Relaxed surfaces of PtS (R-3m)

Miller indices refer to the conventional cell with roughly a = 3.6 Å, c = 19.1 Å. A slab's termination, or an adsorbate's site, needn't be the most stable one. Unless it was free, the lattice is the bulk crystal's, which may come from another functional.

A (0001) slab (4 Pt and 4 S atoms), relaxed in RPBE:
8
Lattice="3.5977 0 0 -1.7988 3.1157 0 0 0 24.3316" pbc="T T F"
S 0 0 6.002
Pt 0 2.077 7.051
Pt 1.799 1.039 8.845
S 0 0 9.896
S 0 2.077 14.436
Pt 1.799 1.039 15.486
Pt 0 0 17.28
S 0 2.077 18.33

A (0001) slab with O added as an adsorbate (1 O, 12 Pt and 12 S atoms), relaxed in RPBE with the first 12 atoms held:
25
Lattice="0 6.2313 0 -5.3965 3.1157 0 0 0 24.3316" pbc="T T F"
S 0 0 4.752
S -1.799 3.116 4.752
S -3.598 6.231 4.752
Pt -3.598 2.077 5.801
Pt 0 2.077 5.801
Pt -1.799 5.193 5.801
Pt -1.799 1.039 7.595
Pt -3.598 4.154 7.595
Pt 0 4.154 7.595
S 0 0 8.646
S -1.799 3.116 8.646
S -3.598 6.231 8.646
S -3.598 2.077 13.242
S -1.799 5.193 13.242
S 0 2.077 13.282
Pt -3.595 4.153 14.304
Pt 0 4.157 14.304
Pt -1.801 7.269 14.304
Pt 0 0.004 16.087
Pt -1.796 3.114 16.087
Pt -3.601 6.23 16.087
S 0 2.077 17.147
S -3.598 2.077 17.15
S -1.799 5.193 17.15
O 0 2.077 18.633

A (0001) slab with O2H added as an adsorbate (1 H, 2 O, 12 Pt and 12 S atoms), relaxed in RPBE with the first 12 atoms held:
27
Lattice="0 6.2313 0 -5.3965 3.1157 0 0 0 24.3316" pbc="T T F"
S 0 0 4.752
S -1.799 3.116 4.752
S -3.598 6.231 4.752
Pt -3.598 2.077 5.801
Pt 0 2.077 5.801
Pt -1.799 5.193 5.801
Pt -1.799 1.039 7.595
Pt -3.598 4.154 7.595
Pt 0 4.154 7.595
S 0 0 8.646
S -1.799 3.116 8.646
S -3.598 6.231 8.646
S -0.053 1.931 13.122
S -1.866 5.045 13.165
S -3.661 8.153 13.166
Pt -3.661 3.998 14.212
Pt -0.069 4.005 14.21
Pt -1.856 7.124 14.203
Pt -1.887 2.975 15.978
Pt -3.627 6.102 15.963
Pt -0.068 6.053 15.975
S -0.045 1.934 16.912
S -1.861 5.034 17.065
S -3.665 8.163 17.065
O -5.188 5.161 18.64
O -0.885 1.412 19.39
H -0.525 0.508 19.508

A (0001) slab (12 Pt and 12 S atoms), relaxed in RPBE with the first 12 atoms held:
24
Lattice="0 6.2313 0 -5.3965 3.1157 0 0 0 24.3316" pbc="T T F"
S 0 0 4.752
S -1.799 3.116 4.752
S -3.598 6.231 4.752
Pt -3.598 2.077 5.801
Pt 0 2.077 5.801
Pt -1.799 5.193 5.801
Pt -1.799 1.039 7.595
Pt -3.598 4.154 7.595
Pt 0 4.154 7.595
S 0 0 8.646
S -1.799 3.116 8.646
S -3.598 6.231 8.646
S -3.563 2.269 13.152
S -5.362 5.385 13.152
S -1.764 5.385 13.152
Pt -1.764 1.231 14.203
Pt -3.563 4.346 14.202
Pt -5.361 7.462 14.202
Pt -5.361 3.308 15.99
Pt -1.764 3.308 15.99
Pt -3.563 6.424 15.99
S -3.562 2.269 17.039
S -5.362 5.385 17.039
S -1.764 5.385 17.04
